Relaxed surfaces of Zr2AlSi3 (Amm2)

Miller indices refer to the conventional cell with roughly a = 3.7 Å, b = 3.7 Å, c = 15.0 Å. A slab's termination, or an adsorbate's site, needn't be the most stable one. Unless it was free, the lattice is the bulk crystal's, which may come from another functional.

A (001) slab (1 Al, 3 Si and 2 Zr atoms), relaxed in r2SCAN with the first 2 atoms held:
6
Lattice="3.7087 0 0 0 3.7744 0 0 0 20.7027" pbc="T T F"
Si 1.854 1.887 10.343
Al 0 0 10.355
Si 1.854 0 7.848
Zr 0 1.887 8.14
Zr 1.854 0 12.566
Si 0 1.887 12.846

A (001) slab with H added as an adsorbate (2 Al, 1 H, 6 Si and 4 Zr atoms), relaxed in r2SCAN with the first 8 atoms held:
13
Lattice="3.7087 3.7744 0 -3.7087 3.7744 0 0 0 20.7027" pbc="T T F"
Si -1.854 3.774 6.598
Si 1.854 3.774 6.598
Zr 0 1.887 6.89
Zr 0 5.662 6.89
Al 0 0 9.105
Si -1.854 1.887 9.093
Si 1.854 1.887 9.093
Al 0 3.774 9.105
Si -0.002 5.663 11.196
Zr -1.854 3.774 11.338
Zr 1.855 3.777 11.336
Si 0.003 1.888 12.304
H 0.013 1.884 13.826

A (001) slab with H added as an adsorbate (2 Al, 1 H, 6 Si and 4 Zr atoms), relaxed in r2SCAN with the first 8 atoms held:
13
Lattice="3.7087 3.7744 0 -3.7087 3.7744 0 0 0 20.7027" pbc="T T F"
Si -1.854 3.774 6.598
Si 1.854 3.774 6.598
Zr 0 1.887 6.89
Zr 0 5.662 6.89
Al 0 0 9.105
Si -1.854 1.887 9.093
Si 1.854 1.887 9.093
Al 0 3.774 9.105
Si 0.012 5.649 11.237
Zr 1.872 3.765 11.29
Zr -1.826 3.734 11.391
Si -0.022 1.91 12.071
H -0.817 2.817 13.145

A (001) slab with H added as an adsorbate (2 Al, 1 H, 6 Si and 4 Zr atoms), relaxed in r2SCAN with the first 8 atoms held:
13
Lattice="3.7087 3.7744 0 -3.7087 3.7744 0 0 0 20.7027" pbc="T T F"
Si 0 1.887 6.606
Si 0 5.662 6.606
Zr -1.854 3.774 6.887
Zr 1.854 3.774 6.887
Al 0 0 9.097
Si -1.854 1.887 9.109
Si 1.854 1.887 9.109
Al 0 3.774 9.097
Si 1.849 3.796 11.244
Zr -0.008 5.684 11.286
Zr -0.035 1.925 11.388
Si -1.835 3.757 12.068
H -0.92 2.972 13.138

A (001) slab with N added as an adsorbate (2 Al, 1 N, 6 Si and 4 Zr atoms), relaxed in r2SCAN with the first 8 atoms held:
13
Lattice="3.7087 3.7744 0 -3.7087 3.7744 0 0 0 20.7027" pbc="T T F"
Si -1.854 3.774 6.598
Si 1.854 3.774 6.598
Zr 0 1.887 6.89
Zr 0 5.662 6.89
Al 0 0 9.105
Si -1.854 1.887 9.093
Si 1.854 1.887 9.093
Al 0 3.774 9.105
Zr 1.854 3.664 11.326
Zr -1.854 3.884 11.324
Si -0.149 1.886 11.793
Si 0.149 5.661 11.793
N -1.854 1.887 12.374

A (001) slab with N added as an adsorbate (2 Al, 1 N, 6 Si and 4 Zr atoms), relaxed in r2SCAN with the first 8 atoms held:
13
Lattice="3.7087 3.7744 0 -3.7087 3.7744 0 0 0 20.7027" pbc="T T F"
Si -1.854 3.774 6.598
Si 1.854 3.774 6.598
Zr 0 1.887 6.89
Zr 0 5.662 6.89
Al 0 0 9.105
Si -1.854 1.887 9.093
Si 1.854 1.887 9.093
Al 0 3.774 9.105
Si 0 5.553 11.025
Zr -2.019 3.853 11.43
Zr 2.019 3.853 11.43
Si 0 2.233 12.241
N 0 0.567 12.608

A (001) slab with N added as an adsorbate (2 Al, 1 N, 6 Si and 4 Zr atoms), relaxed in r2SCAN with the first 8 atoms held:
13
Lattice="3.7087 3.7744 0 -3.7087 3.7744 0 0 0 20.7027" pbc="T T F"
Si -1.854 3.774 6.598
Si 1.854 3.774 6.598
Zr 0 1.887 6.89
Zr 0 5.662 6.89
Al 0 0 9.105
Si -1.854 1.887 9.093
Si 1.854 1.887 9.093
Al 0 3.774 9.105
Si -0.192 5.661 11.048
Zr -1.823 3.583 11.422
Zr 1.886 3.964 11.421
Si 0.29 1.887 12.168
N -1.362 1.886 12.602

A (001) slab (2 Al, 6 Si and 4 Zr atoms), relaxed in r2SCAN with the first 8 atoms held:
12
Lattice="3.7087 3.7744 0 -3.7087 3.7744 0 0 0 20.7027" pbc="T T F"
Si -1.854 3.774 6.598
Si 1.854 3.774 6.598
Zr 0 1.887 6.89
Zr 0 5.662 6.89
Al 0 0 9.105
Si -1.854 1.887 9.093
Si 1.854 1.887 9.093
Al 0 3.774 9.105
Zr -1.855 3.774 11.316
Zr 1.855 3.774 11.316
Si 0 1.887 11.585
Si 0 5.661 11.575
